Relaxed structures: Si0.40625Ge0.59375/Ge on Ge(001)

Each layer is strained to the substrate's lattice, and an alloy is one quasirandom cell.

A superlattice of the two layers (Ge77Si19), relaxed in r2SCAN:
96
Lattice="7.9903 0 0 0 7.9903 0 0 0 33.4067" pbc="T T T"
Si 3.976 0.004 0.678
Si 4 3.991 0.659
Ge 7.985 3.997 0.671
Si 0.019 7.989 0.687
Ge 5.989 0.021 2.032
Ge 2.03 3.999 2.032
Si 2.001 7.988 1.997
Ge 5.96 3.974 2.059
Ge 2.002 1.96 3.394
Si 5.988 1.991 3.418
Ge 2.029 6.032 3.409
Ge 5.963 5.999 3.452
Ge 4.02 1.983 4.789
Ge 7.966 1.987 4.791
Ge 0.015 6.002 4.816
Si 3.981 6.005 4.812
Ge 7.987 0.004 6.241
Ge 0.028 3.989 6.209
Ge 3.966 4.018 6.17
Ge 3.998 7.965 6.201
Si 2.015 0.025 7.571
Si 2.01 3.969 7.575
Ge 5.979 4.027 7.582
Si 5.975 7.961 7.578
Si 2.034 1.993 8.902
Ge 5.957 1.963 8.931
Ge 2.028 5.997 8.908
Si 5.961 6.028 8.938
Ge 0.036 1.963 10.27
Si 3.961 1.99 10.29
Si 4.015 6.002 10.295
Ge 7.967 6.029 10.278
Si 3.967 0.004 11.617
Si 3.999 3.992 11.588
Ge 7.986 3.995 11.64
Si 0.027 0.001 11.667
Ge 5.979 0.029 12.983
Ge 2.039 4.007 12.983
Ge 5.95 3.967 13.008
Si 2.011 7.981 12.97
Ge 2.01 1.968 14.346
Si 5.981 1.992 14.376
Ge 2.039 6.025 14.381
Ge 5.954 5.999 14.394
Ge 7.968 1.993 15.735
Ge 4.017 1.986 15.756
Ge 0.004 5.997 15.76
Si 3.994 6.004 15.782
Ge 3.994 4.015 17.144
Ge 7.986 0.004 17.168
Ge 0.001 3.99 17.158
Ge 3.999 7.969 17.163
Ge 1.999 0.002 18.574
Ge 2.001 3.993 18.568
Ge 5.989 3.999 18.567
Ge 5.991 7.986 18.582
Ge 2 1.999 19.986
Ge 5.99 2 19.984
Ge 1.997 5.991 19.983
Ge 5.994 5.99 19.99
Ge 0 1.999 21.396
Ge 3.995 1.998 21.4
Ge 0.001 5.991 21.4
Ge 3.994 5.992 21.399
Ge 0 0.001 22.811
Ge 3.995 0 22.812
Ge 0.001 3.994 22.812
Ge 3.995 3.995 22.813
Ge 1.997 0 24.226
Ge 5.993 0 24.225
Ge 1.997 3.995 24.226
Ge 5.993 3.995 24.225
Ge 1.997 1.998 25.64
Ge 5.993 1.998 25.639
Ge 1.997 5.992 25.639
Ge 5.993 5.992 25.638
Ge 0 1.999 27.054
Ge 3.995 2 27.052
Ge -0.001 5.992 27.053
Ge 3.996 5.991 27.051
Ge 0.001 -0.001 28.465
Ge 3.995 0 28.46
Ge 3.996 3.995 28.469
Ge 7.989 3.996 28.47
Ge 5.99 0 29.872
Ge 1.998 3.996 29.882
Ge 5.993 3.995 29.888
Ge 2.001 7.989 29.875
Ge 2 1.994 31.288
Ge 5.991 1.988 31.295
Ge 2.001 5.997 31.295
Ge 5.989 6.002 31.293
Ge 0.004 1.969 32.703
Ge 3.992 1.993 32.715
Ge 3.998 5.997 32.722
Ge 7.988 6.021 32.702
